Relaxed crystal structures

HfSiO4 (Cmmm), relaxed in r2SCAN:
{"group": "Cmmm", "cell": {"a": 6.517, "b": 6.325, "c": 2.951}, "sites": [["Hf", "2a", 0, 0, 0], ["Si", "2c", 0.5, 0, 0.5], ["O", "4g", 0.3219, 0, 0], ["O", "4j", 0, 0.2223, 0.5]]}

HfSnO4 (I41/amd), relaxed in r2SCAN:
{"group": "I4_1/amd", "origin": 2, "cell": {"a": 6.759, "c": 6.822}, "sites": [["Hf", "4a", 0, 0.75, 0.125], ["Sn", "4b", 0, 0.25, 0.375], ["O", "16h", 0, 0.0582, 0.1648]]}

TiSnO4 (I41/amd), relaxed in r2SCAN:
{"group": "I4_1/amd", "origin": 2, "cell": {"a": 6.397, "c": 7.187}, "sites": [["Ti", "4a", 0, 0.75, 0.125], ["Sn", "4b", 0, 0.25, 0.375], ["O", "16h", 0, 0.0354, 0.1857]]}
